Relaxed structures from a DFT study of these cases:
- an O vacancy with 2 N in place of 2 O beside it near the interface of amorphous HfO2 on amorphous In2O3
- an O vacancy near the interface of amorphous HfO2 on amorphous In2O3

They can include metastable forms and reference structures, such as a clean host or a free molecule. Learned potentials proposed many of the starting structures, and made any amorphous part.

A periodic cell (Hf40In52N2O155, charge +3, net moment 1 μB), relaxed in r2SCAN:
249
Lattice="11 0 0 0 11 0 0 0 26.2338" pbc="T T T"
O 7.735 3.737 0.036
O 10.864 9.531 0.007
O 9.54 7.208 0.312
Hf 7.712 8.148 0.257
O 5.78 9.426 0.326
O 10.97 4.591 0.421
Hf 5.781 5.39 0.364
O 4.031 6.34 0.448
In 1.863 5.65 0.487
O 1.008 0.871 0.57
In 9.776 0.252 0.674
O 7.677 0.941 0.756
O 2.701 3.678 0.988
O 2.729 9.736 1.09
In 4.107 8.22 1.28
In 5.684 0.317 1.436
In 0.725 2.917 1.404
O 3.75 1.286 1.605
O 6.678 7.009 1.6
O 8.64 9.43 1.646
O 9.862 2.012 1.937
In 10.803 8.314 1.855
O 1.67 7.253 1.978
In 7.873 2.87 2.082
O 5.607 4.545 2.15
In 2.093 0.176 2.466
O 6.079 1.974 2.696
In 4.193 3.051 2.712
O 0.986 4.767 2.893
O 0.218 10.144 3.037
O 8.184 4.681 3.198
O 1.318 1.966 3.295
O 4.342 7.463 3.314
In 7.502 9.261 3.324
O 5.613 10.196 3.302
In 6.324 6.03 3.47
In 10.122 5.36 3.562
In 2.395 6.414 3.722
O 10.072 7.47 3.688
In 10.261 1.491 3.977
O 8.23 2 4.135
O 3.51 4.524 4.145
O 7.136 7.643 4.459
O 2.673 10.567 4.505
In 6.319 0.954 4.63
In 1.606 3.6 4.624
O 4.309 2.013 4.675
In 4.259 9.055 4.785
O 10.435 3.482 4.869
In 0.785 9.559 4.999
O 7.904 10.446 4.964
O 2.273 8.038 5.178
In 8.143 3.733 5.335
O 6.327 5.083 5.413
O 1.32 5.604 5.516
In 8.912 7.571 5.576
O 10.727 0.458 5.701
O 9.201 5.556 5.657
In 4.767 3.711 5.837
In 3.197 0.864 6.145
O 6.665 2.462 6.245
O 5.094 10.704 6.176
O 1.839 2.579 6.438
O 10.359 8.862 6.458
O 4.591 7.933 6.624
In 8.997 10.551 6.673
In 10.794 4.834 6.796
In 2.616 6.736 6.899
O 4.117 5.206 7.211
In 5.961 6.356 7.159
O 7.55 7.909 7.158
In 0.328 1.596 7.538
O 4.203 2.321 7.504
O 9.784 3.127 7.591
O 1.887 10.9 7.625
In 6.034 1.421 7.939
In 5.689 9.377 7.851
O 1.482 4.996 8.103
O 7.409 10.783 8.096
O 10.129 0.085 8.401
O 9.809 6.003 8.431
O 1.577 7.682 8.431
In 2.925 3.62 8.498
In 0.437 9.381 8.533
O 7.188 5.184 8.596
In 8.184 7.239 9.049
O 5.93 7.723 9.141
O 4.712 10.937 9.059
In 9.01 4.015 9.315
O 1.508 2.147 9.358
In 0.594 6.164 9.537
In 2.705 0.361 9.615
O 6.493 2.315 9.748
O 9.615 8.792 9.657
O 4.065 4.35 10.048
In 8.642 10.821 9.98
In 6.071 4.374 10.168
O 1.421 9.931 10.401
O 9.42 1.818 10.541
O 10.661 4.515 10.505
In 5.524 0.834 10.948
O 6.716 10.088 10.923
In 0.394 2.633 11.125
O 7.919 4.235 11.204
O 7.932 7.234 11.172
In 5.774 7.987 11.2
O 3.554 1.233 11.376
O 0.568 7.025 11.416
O 3.64 7.399 11.431
In 9.709 8.204 11.737
In 3.666 5.364 11.828
O 1.916 4.192 11.857
O 5.789 5.846 11.87
In 1.996 8.586 11.866
O 9.052 10.254 12.074
In 8.387 2.502 12.251
O 6.688 1.353 12.604
In 0.21 5.305 12.685
In 7.711 5.675 12.738
O 0.892 1.4 12.859
In 2.917 2.399 13.029
O 10.211 3.536 12.951
O 5.969 8.744 13.18
O 0.177 8.891 13.204
In 7.234 10.405 13.21
O 4.356 3.906 13.263
O 9.428 6.708 13.38
O 3.149 9.25 13.461
In 10.374 10.807 13.558
O 9.153 1.538 13.994
O 7.195 4.047 14.238
O 1.57 3.705 14.349
O 0.734 6.27 14.542
O 3.666 1.103 14.605
Hf 4.628 8.365 14.649
Hf 0.047 2.519 14.688
In 2.226 10.545 14.744
N 3.988 6.338 14.884
O 9.014 9.427 14.868
Hf 5.223 4.264 15.005
Hf 10.423 7.82 14.975
O 6.944 0.418 15.194
O 0.463 0.475 15.248
Hf 7.937 2.378 15.512
Hf 2.188 5.253 15.536
O 9.674 3.71 15.63
O 1.109 8.767 15.646
O 6.298 8.22 15.765
N 3.421 7.018 15.945
O 3.548 3.773 16.037
O 3.847 9.785 16.015
Hf 4.947 0.685 16.18
O 5.897 2.636 16.169
O 9.155 6.624 16.372
O 9.2 1.114 16.529
O 5.966 5.398 16.634
Hf 8.232 10.353 16.629
O 0.901 2.439 16.661
Hf 7.157 7.118 17.085
Hf 2.352 8.564 17.203
Hf 9.389 4.756 17.307
O 10.178 9.886 17.342
O 8.004 3.262 17.443
O 1.673 5.026 17.402
O 6.112 10.508 17.378
Hf 0.109 0.73 17.527
O 3.74 1.202 17.678
Hf 2.559 3.029 17.753
O 1.692 10.402 17.803
O 8.159 8.643 17.915
Hf 6.301 4.065 18.092
O 0.781 7.489 18.058
O 7.761 5.563 18.438
O 4.437 3.525 18.555
O 10.6 4.481 18.802
O 8.114 10.936 18.761
O 6.081 7.678 18.94
Hf 10.17 8.563 18.912
O 1.519 1.609 19.018
O 3.312 9.016 19.006
O 10.092 1.619 19.098
Hf 6.569 9.726 19.144
Hf 2.983 0.115 19.377
Hf 1.239 5.83 19.363
O 2.135 3.876 19.646
O 3.169 6.264 19.577
O 9.047 7.277 19.974
O 4.961 10.614 20.026
Hf 0.226 2.959 20.171
O 6.117 4.533 20.164
O 10.422 9.983 20.26
Hf 7.195 6.436 20.36
Hf 8.892 0.691 20.451
Hf 4.127 3.668 20.547
O 0.481 7.541 20.535
Hf 3.949 7.764 20.459
O 7.162 1.873 20.677
O 3.739 1.695 20.765
O 7.227 10.232 21.09
O 0.321 4.956 21.166
O 1.952 10.75 21.181
O 8.508 5.129 21.307
O 9.566 2.535 21.406
O 5.53 7.053 21.388
Hf 5.651 0.786 21.623
Hf 0.827 9.163 21.761
Hf 7.453 3.543 21.897
Hf 9.933 6.549 21.874
O 1.107 2.487 21.983
O 3.218 4.746 21.955
O 2.732 8.134 21.964
O 7.852 7.55 22.116
O 5.361 2.877 22.238
O 9.319 0.167 22.422
O 10.019 8.554 22.654
Hf 2.479 1.1 22.823
O 4.238 10.948 22.77
Hf 8.093 9.592 22.911
Hf 1.352 4.456 23.004
O 6.398 4.96 23.037
O 0.756 6.517 23.092
Hf 10.226 1.81 23.334
Hf 6.365 6.956 23.411
O 6.777 0.439 23.528
O 8.205 2.95 23.633
Hf 4.436 4.44 23.612
O 6.162 8.965 23.638
O 0.81 0.611 23.812
O 2.977 2.862 23.799
O 4.46 6.52 23.79
O 1.157 9.075 23.826
O 9.378 6.269 23.945
O 10.809 3.67 24.011
Hf 2.569 7.348 23.971
O 2.505 5.249 24.509
Hf 4.988 10.337 24.586
Hf 10.46 7.905 24.723
O 8.579 9.027 24.818
O 3.116 0.493 24.87
O 3.496 8.939 24.942
O 9.327 1.194 25.065
Hf 7.381 1.821 25.133
In 9.403 4.702 25.317
O 6.888 6.608 25.345
O 5.052 3.867 25.453
Hf 1.736 10.178 25.548
O 5.459 1.119 25.632
O 1.257 7.343 25.59
In 3.558 2.285 25.879

A periodic cell (Hf40In52N2O155, charge +2), relaxed in r2SCAN:
249
Lattice="11 0 0 0 11 0 0 0 26.2338" pbc="T T T"
O 7.736 3.715 0.031
O 10.846 9.543 0.037
O 9.487 7.221 0.331
Hf 7.658 8.177 0.287
O 5.729 9.435 0.319
Hf 5.696 5.442 0.394
O 1.016 0.894 0.531
O 10.926 4.604 0.498
O 3.958 6.386 0.476
In 9.738 0.251 0.633
In 1.806 5.689 0.618
O 7.663 0.913 0.723
O 2.688 3.703 0.971
O 2.723 9.791 1.055
In 5.684 0.32 1.431
In 0.737 2.901 1.387
In 4.044 8.249 1.361
O 3.759 1.314 1.599
O 6.646 7.03 1.639
O 8.636 9.427 1.673
O 9.878 1.98 1.889
In 10.791 8.359 1.902
In 7.909 2.872 2.084
O 1.698 7.363 2.052
O 5.582 4.575 2.167
In 2.119 0.193 2.466
O 6.099 1.996 2.657
In 4.193 3.062 2.74
O 1.09 4.867 2.896
O 0.24 10.19 3.096
O 8.241 4.683 3.156
O 1.377 2 3.263
O 5.67 10.192 3.291
O 4.328 7.5 3.352
In 7.534 9.213 3.376
In 6.474 5.96 3.494
In 10.174 5.334 3.571
O 10.088 7.448 3.695
In 2.41 6.455 3.814
In 10.308 1.412 3.914
O 8.278 1.965 4.088
O 3.534 4.521 4.21
O 7.211 7.591 4.514
O 2.754 10.557 4.468
In 6.383 0.949 4.575
O 4.378 2.01 4.664
O 10.463 3.433 4.686
In 1.598 3.627 4.667
In 4.322 9.044 4.834
O 7.972 10.434 4.969
In 0.895 9.606 5.073
O 2.337 8.045 5.306
In 8.332 3.62 5.433
O 6.44 5.026 5.428
O 1.339 5.598 5.603
In 9.026 7.519 5.621
O 10.786 0.462 5.687
O 9.311 5.497 5.692
In 4.836 3.712 5.844
In 3.262 0.866 6.112
O 6.738 2.426 6.195
O 5.187 10.699 6.153
O 1.882 2.542 6.426
O 10.456 8.853 6.468
O 4.722 7.895 6.627
In 9.086 10.529 6.667
In 10.836 4.93 7.032
In 2.71 6.702 7.022
In 6.112 6.312 7.15
O 7.689 7.867 7.2
O 4.268 5.176 7.31
O 9.739 3.061 7.369
In 0.415 1.542 7.535
O 4.272 2.302 7.477
O 1.959 10.828 7.525
In 6.078 1.301 7.787
In 5.856 9.281 7.844
O 1.66 4.978 8.148
O 7.503 10.727 8.074
O 10.231 0.025 8.396
O 10.2 6.453 8.354
In 3.049 3.567 8.572
O 7.382 5.099 8.572
O 1.804 7.645 8.64
In 0.407 9.161 8.56
O 4.809 10.879 8.937
In 8.367 7.108 9.094
O 6.065 7.586 9.108
In 8.81 3.407 9.252
O 1.645 2.064 9.376
In 2.76 0.207 9.5
O 6.721 2.311 9.525
In 0.795 5.983 9.751
O 9.626 8.816 9.766
O 10.573 4.236 9.927
In 8.723 10.735 10.004
In 6.121 4.398 10.112
O 4.153 4.003 10.264
O 1.415 9.897 10.373
O 9.448 1.692 10.551
In 5.695 0.79 10.741
O 6.79 10 10.837
In 0.53 2.828 11.099
In 5.823 7.863 11.144
O 7.941 4.116 11.18
O 8.021 7.171 11.211
O 3.738 7.269 11.223
O 3.729 0.715 11.324
O 1.744 4.733 11.486
O 0.492 7.127 11.485
In 2.148 8.482 11.663
O 5.876 5.721 11.811
In 9.728 8.247 11.872
In 3.748 5.245 12.02
O 9 10.242 12.232
In 8.454 2.45 12.261
O 6.713 1.299 12.494
In 7.822 5.585 12.694
O 1.141 1.706 12.839
O 10.28 3.666 12.804
In 0.316 5.467 12.934
In 3.212 1.698 13.029
O 5.892 8.662 13.096
O 4.405 3.317 13.189
In 7.073 10.339 13.156
O 9.46 6.682 13.476
O 3.061 8.894 13.472
O 0.161 8.972 13.453
In 10.171 10.759 13.864
O 9.304 1.662 13.994
O 7.234 3.983 14.175
N 4.129 5.913 14.153
O 1.509 4.134 14.326
Hf 4.572 7.896 14.504
Hf 0.224 2.661 14.593
O 3.717 0.487 14.692
O 0.844 6.529 14.673
Hf 5.191 4.219 14.777
In 2.038 10.016 14.831
O 8.944 9.405 15.044
Hf 10.357 7.812 15.149
O 0.603 0.507 15.202
O 7.013 0.489 15.155
Hf 8.002 2.427 15.496
Hf 2.443 5.587 15.486
O 9.716 3.773 15.585
O 6.255 8.03 15.608
O 3.562 3.835 15.962
O 0.891 8.755 16.052
O 3.57 9.009 16.133
Hf 5.007 0.786 16.193
O 5.918 2.622 16.201
N 3.4 7.491 16.326
O 9.02 6.633 16.381
O 9.241 1.142 16.503
O 0.93 2.507 16.57
O 5.92 5.353 16.573
Hf 8.179 10.424 16.688
Hf 7.028 7.121 17.086
O 5.979 10.386 17.233
Hf 9.347 4.793 17.257
O 8.008 3.292 17.41
O 1.767 5.161 17.35
Hf 0.151 0.774 17.495
O 10.07 10.022 17.5
O 3.649 1.188 17.57
Hf 2.517 3.222 17.652
Hf 2.154 8.388 17.7
O 8.044 8.688 17.927
Hf 6.244 4.055 18.015
O 0.362 7.371 18.112
O 1.591 10.361 18.079
O 7.678 5.558 18.433
O 4.394 3.472 18.565
O 10.582 4.44 18.733
O 7.89 0.052 18.752
O 1.521 1.767 18.955
O 5.999 7.695 18.957
Hf 9.969 8.62 18.981
O 10.099 1.574 19.092
Hf 6.379 9.788 19.12
O 2.805 6.761 19.237
O 3.51 9.228 19.213
Hf 2.969 0.277 19.391
Hf 1.034 5.844 19.384
O 2.123 4.032 19.641
O 5.028 0.085 19.848
O 8.936 7.266 20.006
O 6.028 4.556 20.144
Hf 0.198 2.969 20.151
Hf 7.088 6.439 20.345
Hf 8.829 0.717 20.433
O 10.231 10.014 20.367
Hf 3.827 7.775 20.537
Hf 4.07 3.684 20.552
O 0.371 7.623 20.598
O 7.138 1.92 20.723
O 3.562 1.776 20.895
O 7.091 10.214 21.087
O 0.216 4.986 21.16
O 1.849 10.802 21.174
O 8.434 5.159 21.319
O 9.544 2.549 21.365
O 5.426 7.043 21.403
Hf 5.616 0.861 21.645
Hf 0.713 9.243 21.81
Hf 7.393 3.586 21.912
O 3.2 4.892 21.892
Hf 9.829 6.595 21.912
O 1.052 2.544 21.98
O 2.617 8.169 22.009
O 7.763 7.573 22.13
O 5.308 2.915 22.242
O 9.195 0.227 22.433
O 9.922 8.589 22.709
O 4.194 10.924 22.719
Hf 2.447 1.134 22.787
Hf 8.004 9.625 22.918
Hf 1.292 4.491 23.001
O 6.331 4.989 23.054
O 0.668 6.521 23.118
Hf 10.179 1.844 23.304
Hf 6.31 6.976 23.439
O 6.717 0.45 23.538
O 8.169 2.952 23.61
Hf 4.361 4.498 23.616
O 6.096 8.982 23.65
O 0.754 0.61 23.75
O 2.93 2.919 23.754
O 4.399 6.572 23.827
O 1.062 9.074 23.875
O 10.764 3.705 24.024
O 9.288 6.292 23.975
Hf 2.484 7.362 24.017
O 2.458 5.267 24.492
Hf 4.934 10.361 24.58
O 3.083 0.552 24.823
Hf 10.389 7.925 24.765
O 8.511 9.065 24.848
O 3.419 8.989 24.915
O 9.309 1.225 25.047
Hf 7.358 1.844 25.136
O 5.015 3.922 25.448
In 9.386 4.74 25.365
O 6.822 6.639 25.376
Hf 1.701 10.237 25.532
O 5.427 1.148 25.628
O 1.183 7.308 25.633
In 3.551 2.317 25.872

A periodic cell (Hf40In52N2O155, charge +4), relaxed in r2SCAN:
249
Lattice="11 0 0 0 11 0 0 0 26.2338" pbc="T T T"
O 7.734 3.74 0.043
O 10.86 9.533 0.012
O 9.534 7.209 0.318
Hf 7.705 8.152 0.267
O 5.772 9.425 0.325
O 10.966 4.593 0.429
Hf 5.781 5.394 0.371
O 4.029 6.342 0.442
In 1.859 5.649 0.506
O 1.004 0.876 0.566
In 9.767 0.252 0.68
O 7.672 0.942 0.756
O 2.701 3.68 0.985
O 2.726 9.749 1.086
In 4.084 8.219 1.285
In 5.681 0.315 1.438
In 0.724 2.914 1.399
O 3.751 1.29 1.602
O 6.68 7.003 1.601
O 8.636 9.432 1.649
O 9.861 2.013 1.936
In 10.807 8.319 1.859
O 1.689 7.271 1.98
In 7.874 2.872 2.086
O 5.606 4.545 2.152
In 2.095 0.182 2.468
O 6.08 1.974 2.695
In 4.194 3.052 2.712
O 0.994 4.781 2.889
O 0.217 10.152 3.037
O 8.185 4.684 3.198
O 1.319 1.972 3.291
O 4.346 7.462 3.316
In 7.502 9.264 3.33
O 5.613 10.197 3.306
In 6.319 6.034 3.471
In 10.124 5.363 3.556
In 2.399 6.417 3.726
O 10.085 7.473 3.693
In 10.264 1.491 3.975
O 8.235 2 4.134
O 3.514 4.525 4.146
O 7.141 7.643 4.461
O 2.675 10.567 4.502
In 6.322 0.956 4.626
In 1.611 3.603 4.619
O 4.309 2.012 4.672
In 4.262 9.057 4.783
O 10.441 3.486 4.866
In 0.787 9.557 4.994
O 7.905 10.449 4.967
O 2.278 8.041 5.182
In 8.142 3.738 5.324
O 6.326 5.084 5.407
O 1.327 5.605 5.516
In 8.916 7.572 5.576
O 10.733 0.457 5.7
O 9.202 5.557 5.66
In 4.768 3.709 5.833
In 3.2 0.864 6.138
O 6.666 2.469 6.238
O 5.1 10.708 6.179
O 1.844 2.584 6.439
O 10.364 8.861 6.462
O 4.596 7.931 6.622
In 9.004 10.554 6.668
In 10.798 4.824 6.784
In 2.622 6.735 6.896
In 5.964 6.354 7.141
O 4.12 5.203 7.212
O 7.545 7.91 7.158
In 0.335 1.592 7.531
O 4.207 2.314 7.504
O 9.794 3.121 7.594
O 1.893 10.896 7.619
In 5.697 9.374 7.842
In 6.04 1.414 7.921
O 1.48 4.991 8.099
O 7.417 10.78 8.094
O 10.139 0.081 8.4
O 9.805 5.995 8.433
O 1.597 7.682 8.441
In 2.923 3.615 8.48
In 0.443 9.376 8.518
O 7.192 5.196 8.589
In 8.181 7.238 9.043
O 4.722 10.931 9.059
O 5.924 7.732 9.154
In 9.021 4.018 9.306
O 1.515 2.138 9.356
In 0.591 6.164 9.521
In 2.714 0.354 9.599
O 6.508 2.32 9.727
O 9.619 8.784 9.653
O 4.071 4.345 10.037
In 8.654 10.818 9.968
In 6.08 4.372 10.146
O 1.422 9.932 10.394
O 9.429 1.804 10.55
O 10.673 4.506 10.512
In 5.533 0.848 10.924
O 6.735 10.111 10.926
In 0.4 2.603 11.117
O 7.929 4.237 11.191
O 7.926 7.242 11.178
In 5.79 7.995 11.204
O 3.563 1.23 11.365
O 0.577 7.019 11.402
O 3.662 7.401 11.573
In 9.714 8.195 11.724
In 3.668 5.345 11.805
O 1.927 4.16 11.865
O 5.793 5.84 11.876
In 1.986 8.593 11.858
O 9.063 10.241 12.076
In 8.396 2.507 12.248
O 6.67 1.398 12.599
In 0.202 5.284 12.641
In 7.715 5.669 12.721
O 0.904 1.36 12.868
In 2.927 2.384 13.006
O 10.228 3.504 12.953
O 5.965 8.818 13.173
O 0.177 8.858 13.202
In 7.247 10.461 13.179
O 4.332 3.932 13.294
O 9.435 6.68 13.372
O 3.124 9.311 13.447
In 10.391 10.775 13.553
O 9.156 1.503 13.986
O 7.221 3.986 14.222
O 1.582 3.638 14.349
O 0.76 6.236 14.499
O 3.7 1.123 14.611
Hf 4.63 8.455 14.596
Hf 0.041 2.478 14.686
In 2.231 10.593 14.747
N 3.85 6.46 14.901
O 9.048 9.383 14.898
Hf 5.277 4.134 15.008
Hf 10.428 7.778 14.958
O 6.966 0.387 15.187
O 0.451 0.447 15.265
Hf 7.958 2.342 15.509
Hf 2.143 5.162 15.526
O 9.684 3.681 15.632
O 1.152 8.72 15.634
O 6.224 8.133 15.747
N 3.289 7.064 15.849
O 3.844 9.803 16.018
O 3.57 3.792 16.058
Hf 4.948 0.652 16.208
O 5.909 2.581 16.163
O 9.162 6.587 16.35
O 9.217 1.111 16.539
O 5.94 5.367 16.57
Hf 8.262 10.337 16.629
O 0.917 2.428 16.66
Hf 7.164 7.102 17.078
Hf 9.384 4.734 17.303
Hf 2.291 8.632 17.27
O 7.986 3.251 17.435
O 1.642 5.018 17.392
O 10.206 9.895 17.362
O 6.138 10.477 17.369
Hf 0.099 0.752 17.556
O 3.741 1.201 17.686
Hf 2.56 3.023 17.779
O 1.692 10.433 17.829
O 8.175 8.625 17.868
Hf 6.295 4.068 18.096
O 0.768 7.512 18.077
O 7.743 5.558 18.415
O 4.44 3.515 18.562
O 10.588 4.488 18.807
O 8.137 10.899 18.77
O 6.099 7.668 18.91
Hf 10.153 8.579 18.937
O 1.516 1.622 19.036
O 3.331 9.046 19.033
O 10.079 1.638 19.108
Hf 6.575 9.714 19.153
Hf 2.998 0.139 19.424
Hf 1.218 5.833 19.375
O 3.148 6.293 19.529
O 2.135 3.893 19.648
O 9.015 7.297 19.972
O 4.99 10.658 20.007
Hf 0.219 2.971 20.192
O 6.11 4.544 20.153
O 10.427 9.998 20.277
Hf 7.183 6.441 20.37
Hf 8.889 0.694 20.466
O 0.457 7.545 20.544
Hf 3.916 7.761 20.478
Hf 4.134 3.67 20.561
O 7.167 1.881 20.674
O 3.726 1.703 20.781
O 7.232 10.234 21.095
O 0.319 4.96 21.168
O 1.953 10.749 21.193
O 8.511 5.13 21.29
O 9.565 2.539 21.42
O 5.525 7.095 21.375
Hf 5.666 0.792 21.641
Hf 0.814 9.169 21.781
Hf 7.46 3.549 21.902
O 3.222 4.766 21.945
Hf 9.919 6.552 21.891
O 1.11 2.494 21.987
O 2.704 8.13 21.974
O 7.846 7.544 22.125
O 5.365 2.884 22.233
O 9.318 0.172 22.43
O 10.007 8.557 22.662
Hf 2.483 1.108 22.833
O 4.238 10.949 22.765
Hf 8.09 9.599 22.924
Hf 1.351 4.461 23.013
O 6.388 4.982 23.004
O 0.747 6.515 23.098
Hf 10.224 1.814 23.35
Hf 6.358 6.97 23.422
O 6.778 0.451 23.523
O 8.2 2.967 23.642
Hf 4.433 4.456 23.614
O 6.158 8.978 23.635
O 0.808 0.613 23.812
O 2.981 2.875 23.792
O 4.452 6.534 23.781
O 1.143 9.075 23.84
O 9.37 6.269 23.949
O 10.81 3.675 24.017
Hf 2.557 7.351 23.989
O 2.509 5.252 24.509
Hf 4.98 10.337 24.594
Hf 10.452 7.906 24.738
O 8.572 9.029 24.826
O 3.115 0.504 24.866
O 3.485 8.948 24.943
O 9.321 1.201 25.07
Hf 7.375 1.834 25.144
In 9.401 4.707 25.327
O 6.884 6.612 25.345
O 5.064 3.871 25.443
O 5.457 1.121 25.631
O 1.246 7.332 25.6
Hf 1.727 10.196 25.552
In 3.565 2.293 25.88

A periodic cell (Hf40In52N2O155), relaxed in r2SCAN:
249
Lattice="11 0 0 0 11 0 0 0 26.2338" pbc="T T T"
O 10.894 9.491 0.018
Hf 7.726 8.129 0.223
Hf 5.567 5.492 0.323
O 9.534 7.164 0.295
O 5.837 9.47 0.274
O 10.977 4.567 0.404
O 3.875 6.451 0.535
O 1.065 0.847 0.57
In 1.795 5.687 0.59
In 9.84 0.227 0.655
O 7.735 0.861 0.755
O 2.712 3.678 1
O 2.784 9.689 1.122
In 5.726 0.35 1.397
In 0.75 2.911 1.413
In 4.303 8.296 1.404
O 3.779 1.279 1.601
O 6.482 7.188 1.633
O 8.66 9.344 1.677
O 9.893 1.991 1.904
In 10.721 8.332 1.903
In 7.92 2.884 2.041
O 5.58 4.615 2.103
O 1.511 7.258 2.074
In 2.112 0.167 2.454
O 6.097 2.027 2.641
In 4.185 3.085 2.692
O 0.996 4.766 2.887
O 8.25 4.751 3.007
O 0.185 10.206 3.056
O 5.607 10.19 3.244
O 1.355 1.97 3.298
In 7.478 9.217 3.342
In 6.493 5.961 3.443
O 4.247 7.524 3.391
In 10.14 5.361 3.603
In 2.355 6.463 3.784
O 10.056 7.484 3.764
In 10.271 1.463 3.933
O 8.236 2.042 4.103
O 3.49 4.538 4.16
O 7.17 7.596 4.49
O 2.65 10.592 4.513
In 6.321 0.981 4.578
O 4.324 2.027 4.647
In 1.573 3.626 4.651
O 10.43 3.451 4.798
In 4.208 9.082 4.832
O 7.885 10.476 4.937
In 0.758 9.6 5.024
O 2.214 8.073 5.264
O 6.393 5.046 5.409
In 8.273 3.615 5.524
O 9.203 5.516 5.643
O 1.274 5.61 5.555
O 10.7 0.496 5.704
In 8.951 7.545 5.663
In 4.78 3.751 5.806
In 3.178 0.896 6.15
O 6.668 2.424 6.223
O 5.066 10.721 6.165
O 1.816 2.604 6.46
O 10.348 8.927 6.478
O 4.585 7.957 6.62
In 8.971 10.574 6.673
In 10.744 4.952 6.963
In 2.593 6.772 6.983
In 5.988 6.395 7.125
O 4.144 5.241 7.221
O 7.557 7.936 7.176
O 4.201 2.375 7.447
In 0.3 1.626 7.541
O 9.618 3.149 7.462
O 1.868 10.952 7.649
In 5.994 1.434 7.907
In 5.682 9.408 7.853
O 1.516 5.054 8.141
O 7.377 10.819 8.06
O 10.005 6.442 8.262
O 10.095 0.151 8.408
In 2.912 3.627 8.486
O 1.636 7.726 8.55
O 7.261 5.21 8.579
In 0.387 9.358 8.599
O 4.673 0.044 9.049
In 8.232 7.223 9.079
O 5.883 7.737 9.079
O 1.458 2.21 9.374
In 8.691 3.571 9.381
O 6.634 2.458 9.615
In 2.649 0.431 9.675
In 0.602 6.122 9.671
O 9.551 8.891 9.674
In 8.608 10.872 9.996
O 4.043 4.141 10.116
O 10.398 4.432 10.119
In 6.036 4.538 10.155
O 1.363 10.021 10.456
O 9.289 1.882 10.655
O 6.674 10.148 10.815
In 5.56 0.936 10.905
In 0.325 2.861 11.133
In 5.627 8.127 11.109
O 7.836 7.374 11.164
O 3.493 7.49 11.225
O 3.591 1.308 11.407
O 7.748 4.381 11.41
O 0.406 7.169 11.43
O 1.614 4.724 11.566
O 5.602 6.004 11.589
In 3.564 5.445 11.716
In 9.627 8.294 11.795
In 1.949 8.643 11.919
O 9.052 10.336 12.032
In 8.278 2.71 12.502
O 6.703 1.329 12.552
O 0.935 1.563 12.777
In 7.397 6.064 12.845
O 10.23 3.662 12.932
In 0.081 5.538 12.886
In 3.02 2.389 13.149
O 5.928 8.773 13.096
In 7.229 10.384 13.2
O 4.25 4.107 13.298
O 0.218 9.013 13.269
O 9.392 6.843 13.393
O 3.239 9.101 13.513
In 10.426 10.928 13.454
O 9.245 1.57 14.049
O 1.633 3.828 14.236
O 7.217 3.538 14.329
O 3.717 1.064 14.633
Hf 0.131 2.602 14.63
N 6.129 6.261 14.567
O 8.876 9.443 14.614
O 0.667 6.335 14.745
Hf 4.768 8.164 14.734
In 2.329 10.431 14.782
Hf 5.438 4.305 14.964
Hf 10.443 8.013 15.106
O 6.92 0.354 15.171
O 0.557 0.511 15.17
Hf 2.287 5.385 15.613
Hf 7.992 2.162 15.699
O 9.726 3.6 15.706
O 1.224 8.817 15.656
O 6.417 8.618 15.83
N 3.434 7.025 15.919
O 3.604 3.838 16.006
O 3.94 9.733 16.099
Hf 4.994 0.622 16.233
O 9.083 6.469 16.197
O 5.968 2.523 16.407
Hf 7.095 6.824 16.501
Hf 8.099 9.99 16.493
O 9.202 0.758 16.609
O 0.953 2.415 16.631
O 5.804 5.226 16.838
O 10.017 9.171 16.882
Hf 2.416 8.408 17.198
Hf 9.406 4.729 17.319
Hf 0.157 0.733 17.419
O 1.692 4.995 17.415
O 6.307 10.737 17.543
O 8.14 3.167 17.562
O 3.681 1.123 17.657
Hf 2.631 3.035 17.705
O 7.808 8.314 17.823
O 1.539 10.321 17.846
Hf 6.341 3.877 18.134
O 0.755 7.424 18.083
O 7.707 5.562 18.328
O 4.453 3.386 18.608
O 10.619 4.441 18.826
O 8.557 10.309 18.828
Hf 10.034 8.562 18.85
O 10.112 1.527 19.05
O 1.523 1.593 18.982
O 3.215 8.939 19.096
Hf 6.625 9.619 19.138
Hf 2.937 0.038 19.351
Hf 1.239 5.806 19.38
O 5.85 7.781 19.368
O 2.151 3.836 19.646
O 3.191 6.188 19.601
O 9.097 7.177 19.931
O 4.963 10.607 19.95
Hf 0.256 2.895 20.136
O 6.164 4.43 20.168
Hf 7.176 6.379 20.241
O 10.568 9.886 20.266
Hf 8.972 0.557 20.424
Hf 4.044 7.641 20.49
O 7.219 1.766 20.58
Hf 4.112 3.618 20.561
O 0.52 7.415 20.61
O 3.706 1.644 20.789
O 7.222 10.208 21.061
O 0.321 4.889 21.201
O 1.99 10.684 21.214
O 8.461 5.103 21.324
O 9.601 2.454 21.351
Hf 5.638 0.726 21.528
O 5.499 6.644 21.529
Hf 0.885 9.061 21.747
Hf 7.47 3.453 21.845
Hf 9.933 6.497 21.85
O 1.116 2.428 21.992
O 3.22 4.688 22.003
O 7.825 7.565 22.011
O 2.809 8.023 22.046
O 5.394 2.801 22.182
O 9.351 0.087 22.377
O 10.039 8.492 22.65
O 4.287 10.894 22.748
Hf 2.506 1.03 22.815
Hf 8.072 9.528 22.895
Hf 1.347 4.413 23.027
O 6.481 4.752 23.215
O 0.687 6.441 23.198
Hf 10.258 1.744 23.289
Hf 6.502 6.777 23.388
O 6.816 0.285 23.528
O 8.242 2.75 23.531
Hf 4.465 4.364 23.634
O 6.184 8.804 23.66
O 0.845 0.552 23.816
O 3.008 2.791 23.822
O 1.183 9.005 23.834
O 9.249 6.252 23.914
O 10.785 3.612 24.008
O 4.588 6.401 24.007
Hf 2.645 7.279 24.02
O 2.514 5.2 24.519
Hf 5.052 10.28 24.552
Hf 10.489 7.848 24.7
O 8.604 8.992 24.809
O 3.161 0.411 24.873
O 3.542 8.889 24.934
O 9.387 1.082 25.028
Hf 7.456 1.728 25.106
In 9.405 4.688 25.302
O 6.92 6.533 25.428
O 4.982 3.866 25.534
O 5.5 1.115 25.585
O 1.286 7.339 25.611
Hf 1.795 10.081 25.554
In 3.543 2.228 25.884
O 7.849 3.562 26.182
